Relaxed structures: Pm-3m ScAl3(100) on Fm-3m ThGe(100)

9 cells of ScAl3(100) on 8 of ThGe(100), with [001] along [001]; the film is strained by −0.7% and −0.7% in the plane and +0.7% along its normal. The learned potential PET-MAD placed the film on the substrate, for up to three pairs of terminations. DFT then relaxed up to 6 Å on each side of the interface, with the rest of the substrate held and the rest of the film rigid, and the same atoms of each slab alone.

The interface (81 Al, 32 Ge, 27 Sc and 32 Th atoms), relaxed in r2SCAN+rVV10:
172
Lattice="8.5902 8.5902 0 -8.5902 8.5902 0 0 0 35.84" pbc="T T F"
Ge -4.288 4.295 6.915
Ge 0.007 4.295 6.915
Ge -8.583 8.59 6.915
Ge -4.288 8.59 6.915
Ge 0.007 8.59 6.915
Ge 4.302 8.59 6.915
Ge -4.288 12.885 6.915
Ge 0.007 12.885 6.915
Th -2.142 2.148 7.084
Th -6.438 6.444 7.084
Th -2.142 6.444 7.084
Th 2.153 6.444 7.084
Th -6.438 10.739 7.084
Th -2.142 10.739 7.084
Th 2.153 10.739 7.084
Th -2.142 15.034 7.084
Th 0.002 0.004 10.034
Ge -2.15 2.153 10.016
Ge 2.146 2.153 10.016
Th -4.293 4.299 10.034
Th 0.002 4.299 10.034
Th 4.297 4.299 10.034
Ge -6.445 6.448 10.016
Ge -2.15 6.448 10.016
Ge 2.146 6.448 10.016
Ge 6.441 6.448 10.016
Th -4.293 8.595 10.034
Th 0.002 8.595 10.034
Th 4.297 8.595 10.034
Ge -2.15 10.743 10.016
Ge 2.146 10.743 10.016
Th 0.002 12.89 10.034
Ge -0.014 0.017 12.995
Th -2.146 2.148 13.027
Ge -4.277 4.279 12.995
Ge -0.016 4.28 12.995
Th -6.44 6.444 12.994
Th 2.147 6.444 12.994
Ge -4.28 8.606 13.043
Ge -0.014 8.607 13.043
Ge 4.312 8.607 12.995
Ge -4.281 12.874 13.042
Ge -0.012 12.873 13.042
Th -2.147 6.455 13.073
Th -6.43 10.739 13.072
Th -2.147 10.741 13.14
Th 2.137 10.739 13.072
Th -2.147 15.022 13.071
Th 0.049 4.338 15.898
Ge -6.439 6.441 15.891
Ge 2.146 6.443 15.891
Th 4.25 8.54 15.897
Th 4.25 12.928 15.899
Th 0.049 17.13 15.897
Th 4.237 4.352 16.024
Th -4.347 8.533 16.024
Th 0.053 8.536 16.024
Th 0.06 12.94 16.024
Ge 2.143 2.143 16.247
Ge -2.145 6.431 16.249
Ge 6.445 6.445 16.247
Ge 2.157 10.733 16.248
Ge -2.149 10.745 16.328
Ge 6.445 10.732 16.753
Al 2.153 6.428 18.407
Al 2.153 15.018 18.406
Al 2.029 3.534 18.558
Al -3.543 6.307 18.56
Al -0.743 6.307 18.561
Al 5.048 6.554 18.557
Al -6.562 9.324 18.559
Al 2.275 9.324 18.56
Al 2.275 12.124 18.559
Al -0.743 15.144 18.558
Al -0.741 3.535 18.809
Al 5.045 9.322 18.811
Al 7.85 9.322 18.811
Al -3.47 9.382 18.814
Al -0.807 9.382 18.819
Al -3.473 12.047 18.804
Al -0.807 12.046 18.807
Al 5.046 12.126 18.809
Sc 3.568 5.012 20.624
Sc -5.024 7.84 20.631
Sc 0.741 7.838 20.633
Sc 0.739 13.603 20.626
Al 0.712 4.985 20.711
Al -2.142 7.831 20.69
Al 3.595 7.868 20.711
Al -5.031 10.721 20.683
Al 0.748 10.721 20.686
Al -2.142 13.61 20.679
Al 3.594 13.576 20.711
Al 0.711 16.459 20.711
Sc 0.736 2.132 20.816
Sc -2.142 5.01 20.817
Sc 6.448 7.844 20.816
Sc 3.57 10.723 20.816
Al 6.448 10.723 20.776
Sc -2.142 10.722 20.907
Al -0.698 3.576 22.821
Al 2.161 3.583 22.785
Al -3.594 6.434 22.786
Al -0.69 6.433 22.787
Al 2.154 6.426 22.753
Al 4.997 6.418 22.784
Al -6.43 9.27 22.785
Al -3.597 9.267 22.801
Al -0.687 9.267 22.802
Al 2.146 9.27 22.786
Al 5.004 9.278 22.821
Al 7.892 9.277 22.821
Al -3.596 12.177 22.8
Al -0.688 12.177 22.8
Al 2.145 12.174 22.785
Al 5.004 12.166 22.821
Al -0.691 15.009 22.785
Al 2.152 15.016 22.753
Sc 0.721 2.132 24.852
Sc -2.142 4.995 24.852
Al 0.723 4.995 24.854
Sc 3.584 4.995 24.852
Sc -5.006 7.859 24.852
Al -2.141 7.859 24.854
Sc 0.721 7.859 24.852
Al 3.586 7.859 24.854
Sc 6.448 7.859 24.852
Al -5.004 10.722 24.854
Sc -2.142 10.722 24.852
Al 0.723 10.722 24.854
Sc 3.584 10.722 24.852
Al 6.45 10.722 24.854
Al -2.141 13.585 24.854
Sc 0.721 13.586 24.852
Al 3.586 13.585 24.854
Al 0.723 16.449 24.854
Al -0.707 3.57 26.93
Al 2.154 3.57 26.929
Al -3.57 6.434 26.93
Al -0.71 6.433 26.929
Al 2.156 6.434 26.93
Al 5.017 6.433 26.929
Al -6.434 9.297 26.93
Al -3.573 9.297 26.929
Al -0.707 9.297 26.93
Al 2.154 9.297 26.929
Al 5.02 9.297 26.93
Al 7.88 9.297 26.929
Al -3.57 12.16 26.93
Al -0.71 12.16 26.929
Al 2.156 12.16 26.93
Al 5.017 12.16 26.929
Al -0.707 15.024 26.93
Al 2.154 15.024 26.929
Sc 0.72 2.137 28.948
Sc -2.144 5.001 28.948
Sc 3.583 5.001 28.948
Sc -5.007 7.864 28.948
Sc 0.72 7.864 28.948
Sc 6.446 7.864 28.948
Sc -2.144 10.728 28.948
Sc 3.583 10.728 28.948
Sc 0.72 13.591 28.948
Al 0.721 5.002 28.969
Al -2.142 7.866 28.969
Al 3.585 7.866 28.969
Al -5.005 10.729 28.969
Al 0.721 10.729 28.969
Al 6.448 10.729 28.969
Al -2.142 13.592 28.969
Al 3.585 13.592 28.969
Al 0.721 16.456 28.969

The strained slab of Pm-3m ScAl3(100) alone (81 Al and 27 Sc atoms), relaxed in r2SCAN+rVV10:
108
Lattice="8.5902 8.5902 0 -8.5902 8.5902 0 0 0 24" pbc="T T F"
Al -0.707 3.558 6.86
Al 2.156 3.557 6.861
Al -3.571 6.421 6.86
Al -0.708 6.421 6.861
Al 2.156 6.421 6.86
Al 5.019 6.421 6.861
Al -6.434 9.284 6.86
Al -3.571 9.284 6.861
Al -0.707 9.284 6.86
Al 2.156 9.284 6.861
Al 5.02 9.284 6.86
Al 7.883 9.284 6.861
Al -3.571 12.148 6.86
Al -0.708 12.148 6.861
Al 2.156 12.148 6.86
Al 5.019 12.148 6.861
Al -0.707 15.011 6.86
Al 2.156 15.011 6.861
Sc 0.725 2.126 8.949
Sc -2.139 4.989 8.949
Al 0.725 4.989 8.9
Sc 3.588 4.989 8.949
Sc -5.002 7.852 8.949
Al -2.139 7.852 8.9
Sc 0.725 7.852 8.949
Al 3.588 7.853 8.9
Sc 6.451 7.852 8.949
Al -5.002 10.716 8.9
Sc -2.139 10.716 8.949
Al 0.725 10.716 8.9
Sc 3.588 10.716 8.949
Al 6.451 10.716 8.9
Al -2.139 13.579 8.9
Sc 0.725 13.579 8.949
Al 3.588 13.579 8.9
Al 0.724 16.443 8.9
Al -0.707 3.557 10.985
Al 2.156 3.557 10.985
Al -3.57 6.42 10.985
Al -0.707 6.42 10.985
Al 2.156 6.42 10.985
Al 5.02 6.42 10.985
Al -6.434 9.284 10.985
Al -3.57 9.284 10.985
Al -0.707 9.284 10.985
Al 2.156 9.284 10.985
Al 5.02 9.284 10.985
Al 7.883 9.284 10.985
Al -3.57 12.147 10.985
Al -0.707 12.147 10.985
Al 2.156 12.147 10.985
Al 5.02 12.147 10.985
Al -0.707 15.011 10.985
Al 2.156 15.011 10.985
Sc 0.725 2.125 13.042
Sc -2.139 4.989 13.042
Al 0.727 4.989 13.044
Sc 3.588 4.989 13.042
Sc -5.002 7.852 13.042
Al -2.137 7.852 13.044
Sc 0.725 7.852 13.042
Al 3.59 7.852 13.044
Sc 6.452 7.852 13.042
Al -5 10.715 13.044
Sc -2.139 10.716 13.042
Al 0.726 10.715 13.044
Sc 3.588 10.716 13.042
Al 6.453 10.715 13.044
Al -2.137 13.579 13.044
Sc 0.725 13.579 13.042
Al 3.59 13.579 13.044
Al 0.727 16.442 13.044
Al -0.703 3.563 15.12
Al 2.157 3.563 15.12
Al -3.567 6.427 15.12
Al -0.706 6.426 15.12
Al 2.16 6.427 15.12
Al 5.021 6.426 15.12
Al -6.43 9.29 15.12
Al -3.569 9.29 15.12
Al -0.703 9.29 15.12
Al 2.157 9.29 15.12
Al 5.024 9.29 15.12
Al 7.884 9.29 15.12
Al -3.567 12.154 15.12
Al -0.706 12.153 15.12
Al 2.16 12.154 15.12
Al 5.021 12.153 15.12
Al -0.703 15.017 15.12
Al 2.157 15.017 15.12
Sc 0.723 2.131 17.139
Sc -2.14 4.994 17.139
Sc 3.587 4.994 17.139
Sc -5.003 7.857 17.139
Sc 0.723 7.857 17.139
Sc 6.45 7.857 17.139
Sc -2.14 10.721 17.139
Sc 3.587 10.721 17.139
Sc 0.723 13.584 17.139
Al 0.725 4.995 17.16
Al -2.138 7.859 17.16
Al 3.588 7.859 17.16
Al -5.002 10.722 17.16
Al 0.725 10.722 17.16
Al 6.452 10.722 17.16
Al -2.138 13.586 17.16
Al 3.588 13.586 17.16
Al 0.725 16.449 17.16

The interface (81 Al, 32 Ge, 27 Sc and 32 Th atoms), relaxed in r2SCAN+rVV10:
172
Lattice="8.5902 8.5902 0 -8.5902 8.5902 0 0 0 35.84" pbc="T T F"
Ge -4.288 4.295 6.87
Ge 0.007 4.295 6.87
Ge -8.583 8.59 6.87
Ge -4.288 8.59 6.87
Ge 0.007 8.59 6.87
Ge 4.302 8.59 6.87
Ge -4.288 12.885 6.87
Ge 0.007 12.885 6.87
Th -2.142 2.148 7.038
Th -6.438 6.444 7.038
Th -2.142 6.444 7.038
Th 2.153 6.444 7.038
Th -6.438 10.739 7.038
Th -2.142 10.739 7.038
Th 2.153 10.739 7.038
Th -2.142 15.034 7.038
Th 0.002 0.004 9.988
Ge -2.15 2.153 9.97
Ge 2.146 2.153 9.97
Th -4.293 4.299 9.988
Th 0.002 4.299 9.988
Th 4.297 4.299 9.988
Ge -6.445 6.448 9.97
Ge -2.15 6.448 9.97
Ge 2.146 6.448 9.97
Ge 6.441 6.448 9.97
Th -4.293 8.595 9.988
Th 0.002 8.595 9.988
Th 4.297 8.595 9.988
Ge -2.15 10.743 9.97
Ge 2.146 10.743 9.97
Th 0.002 12.89 9.988
Ge 0 4.294 12.938
Ge 0 8.594 12.938
Ge 0.001 0.006 13.007
Th -2.152 2.162 13.026
Th 2.152 2.162 13.026
Th -2.171 6.444 12.961
Th 2.171 6.445 12.96
Ge -4.318 8.601 12.961
Ge 4.319 8.601 12.961
Th -2.15 10.73 13.027
Th 2.151 10.73 13.027
Ge -4.27 12.88 12.963
Ge 0.001 12.888 13.008
Ge 4.271 12.88 12.963
Th -2.127 15.037 13.015
Th 2.127 15.037 13.014
Th 0.001 4.466 15.806
Th 0.001 8.414 15.802
Th -4.3 4.306 15.867
Th 4.301 4.309 15.867
Ge -2.251 6.438 15.932
Ge 2.25 6.438 15.93
Th -4.289 8.583 15.863
Th 4.289 8.581 15.862
Th -0.001 0.14 15.96
Th -0.001 12.75 15.96
Ge -2.094 2.226 16.403
Ge 2.094 2.226 16.4
Ge -2.089 10.656 16.388
Ge 2.09 10.657 16.386
Ge -2.037 15.045 16.426
Ge 2.038 15.045 16.432
Sc -2.844 6.418 18.624
Sc 2.827 6.418 18.623
Sc -0.008 3.33 18.688
Al -2.897 3.546 18.734
Al 2.882 3.546 18.731
Al -0.008 6.42 18.664
Sc -5.823 9.255 18.724
Al -2.898 9.286 18.738
Al 2.883 9.286 18.734
Sc 5.809 9.257 18.724
Sc -0.008 9.505 18.69
Sc -2.787 12.158 18.729
Sc 2.772 12.16 18.729
Sc -0.007 15.012 18.693
Al -5.685 6.411 18.85
Al 5.669 6.411 18.84
Al -0.007 0.596 19.069
Al -0.007 12.242 19.062
Al -1.425 4.987 20.695
Al 1.409 4.987 20.694
Al -1.426 7.846 20.696
Al 1.41 7.846 20.695
Al -4.304 10.709 20.742
Al 4.288 10.709 20.742
Al -1.468 2.121 20.804
Al 1.453 2.121 20.803
Al -4.274 4.977 20.773
Al 4.259 4.977 20.77
Al -7.149 7.814 20.836
Al 7.133 7.813 20.834
Al -4.275 7.854 20.771
Al 4.26 7.853 20.768
Al -1.467 10.712 20.804
Al 1.452 10.712 20.803
Al -1.457 13.607 20.834
Al 1.44 13.606 20.835
Al -2.865 3.558 22.841
Sc -0.008 3.569 22.819
Al 2.85 3.558 22.841
Sc -2.858 6.415 22.839
Al -0.008 6.416 22.813
Sc 2.843 6.415 22.838
Al -2.866 9.272 22.841
Sc -0.007 9.262 22.817
Al 2.85 9.272 22.841
Al -0.008 0.695 22.861
Al -5.715 6.415 22.852
Al 5.699 6.415 22.852
Sc -5.72 9.281 22.855
Sc 5.705 9.28 22.854
Sc -2.885 12.14 22.853
Al -0.008 12.136 22.862
Sc 2.87 12.14 22.854
Sc -0.008 15.005 22.889
Al -1.44 2.122 24.905
Al 1.425 2.119 24.905
Al -4.303 4.985 24.905
Al -1.439 4.982 24.905
Al 1.423 4.985 24.905
Al 4.288 4.982 24.905
Al -7.167 7.848 24.905
Al -4.302 7.846 24.905
Al -1.44 7.848 24.905
Al 1.424 7.846 24.905
Al 4.287 7.848 24.905
Al 7.151 7.846 24.905
Al -4.303 10.712 24.905
Al -1.439 10.709 24.905
Al 1.423 10.712 24.905
Al 4.288 10.709 24.905
Al -1.44 13.575 24.905
Al 1.424 13.572 24.905
Sc -0.01 3.551 26.942
Sc -2.874 6.414 26.942
Sc 2.853 6.414 26.942
Sc -5.737 9.278 26.942
Sc -0.01 9.278 26.942
Sc 5.716 9.278 26.942
Sc -2.874 12.141 26.942
Sc 2.853 12.141 26.942
Sc -0.01 15.004 26.942
Al -0.009 0.688 27.002
Al -2.873 3.551 27.002
Al 2.854 3.551 27.002
Al -5.736 6.415 27.002
Al -0.009 6.415 27.002
Al 5.718 6.415 27.002
Al -2.872 9.278 27.002
Al 2.854 9.278 27.002
Al -0.009 12.142 27.002
Al -1.44 2.121 29.054
Al 1.424 2.123 29.058
Al -4.303 4.984 29.054
Al -1.44 4.986 29.058
Al 1.423 4.984 29.054
Al 4.287 4.986 29.058
Al -7.167 7.848 29.054
Al -4.303 7.85 29.058
Al -1.44 7.848 29.054
Al 1.424 7.85 29.058
Al 4.287 7.848 29.054
Al 7.151 7.85 29.058
Al -4.303 10.711 29.054
Al -1.44 10.713 29.058
Al 1.423 10.711 29.054
Al 4.287 10.713 29.058
Al -1.44 13.575 29.054
Al 1.424 13.576 29.058

The strained slab of Pm-3m ScAl3(100) alone (81 Al and 27 Sc atoms), relaxed in r2SCAN+rVV10:
108
Lattice="8.5902 8.5902 0 -8.5902 8.5902 0 0 0 24" pbc="T T F"
Sc -0.008 3.549 6.814
Sc -2.871 6.412 6.814
Sc 2.856 6.412 6.814
Sc -5.735 9.276 6.814
Sc -0.008 9.276 6.814
Sc 5.719 9.276 6.814
Sc -2.871 12.139 6.814
Sc 2.855 12.139 6.814
Sc -0.008 15.002 6.814
Al -0.008 0.686 6.936
Al -2.872 3.549 6.935
Al 2.855 3.549 6.935
Al -5.735 6.412 6.935
Al -0.008 6.412 6.935
Al 5.719 6.412 6.935
Al -2.872 9.276 6.935
Al 2.855 9.276 6.935
Al -0.008 12.139 6.936
Al -1.439 2.117 8.873
Al 1.424 2.117 8.873
Al -4.303 4.98 8.873
Al -1.439 4.98 8.873
Al 1.424 4.98 8.873
Al 4.288 4.98 8.873
Al -7.166 7.844 8.873
Al -4.303 7.843 8.873
Al -1.44 7.844 8.873
Al 1.424 7.843 8.873
Al 4.287 7.844 8.873
Al 7.151 7.843 8.873
Al -4.303 10.707 8.873
Al -1.439 10.707 8.873
Al 1.424 10.707 8.873
Al 4.288 10.707 8.873
Al -1.44 13.57 8.873
Al 1.424 13.57 8.873
Sc -0.007 3.547 10.947
Sc -2.871 6.411 10.947
Sc 2.856 6.411 10.947
Sc -5.734 9.274 10.947
Sc -0.007 9.274 10.947
Sc 5.719 9.274 10.947
Sc -2.871 12.137 10.947
Sc 2.856 12.138 10.947
Sc -0.007 15.001 10.947
Al -0.008 0.684 10.957
Al -2.871 3.548 10.957
Al 2.856 3.548 10.957
Al -5.734 6.411 10.957
Al -0.008 6.411 10.957
Al 5.719 6.411 10.957
Al -2.871 9.275 10.957
Al 2.856 9.275 10.957
Al -0.008 12.138 10.957
Al -1.439 2.117 13.008
Al 1.425 2.114 13.008
Al -4.303 4.98 13.008
Al -1.438 4.977 13.008
Al 1.424 4.98 13.008
Al 4.288 4.977 13.008
Al -7.166 7.844 13.008
Al -4.302 7.841 13.008
Al -1.439 7.844 13.008
Al 1.425 7.841 13.008
Al 4.287 7.844 13.008
Al 7.152 7.841 13.008
Al -4.303 10.707 13.008
Al -1.438 10.704 13.008
Al 1.424 10.707 13.008
Al 4.288 10.704 13.008
Al -1.439 13.57 13.008
Al 1.425 13.568 13.008
Sc -0.01 3.546 15.045
Sc -2.873 6.409 15.045
Sc 2.854 6.409 15.045
Sc -5.737 9.273 15.045
Sc -0.01 9.273 15.045
Sc 5.717 9.273 15.045
Sc -2.873 12.136 15.045
Sc 2.854 12.136 15.045
Sc -0.01 14.999 15.045
Al -0.008 0.683 15.106
Al -2.872 3.546 15.106
Al 2.855 3.546 15.106
Al -5.735 6.41 15.106
Al -0.008 6.41 15.106
Al 5.718 6.41 15.106
Al -2.872 9.273 15.106
Al 2.855 9.273 15.106
Al -0.008 12.137 15.106
Al -1.439 2.116 17.157
Al 1.425 2.118 17.161
Al -4.303 4.979 17.157
Al -1.439 4.981 17.161
Al 1.424 4.979 17.157
Al 4.288 4.981 17.161
Al -7.166 7.843 17.157
Al -4.302 7.845 17.161
Al -1.439 7.843 17.157
Al 1.425 7.845 17.161
Al 4.287 7.843 17.157
Al 7.151 7.845 17.161
Al -4.303 10.706 17.157
Al -1.439 10.708 17.161
Al 1.424 10.706 17.157
Al 4.288 10.708 17.161
Al -1.439 13.57 17.157
Al 1.425 13.572 17.161
